Relaxed crystal structures

Zr2ZnGa3 (Cm), relaxed in r2SCAN:
{"group": "Cm", "cell": {"a": 10.306, "b": 3.996, "c": 6.639, "beta": 130.74}, "sites": [["Zr", "2a", 0, 0, 0], ["Zr", "2a", 0.1359, 0, 0.6309], ["Zn", "2a", 0.4085, 0, 0.5982], ["Ga", "2a", 0.4131, 0, 0.2097], ["Ga", "2a", 0.7182, 0, 1.0147], ["Ga", "2a", 0.7292, 0, 0.4277]]}

ZrBi (P63/mmc), relaxed in r2SCAN:
{"group": "P6_3/mmc", "cell": {"a": 4.24, "c": 13.774}, "sites": [["Zr", "4f", "1/3", "2/3", 0.619], ["Bi", "2a", 0, 0, 0], ["Bi", "2c", "1/3", "2/3", 0.25]]}
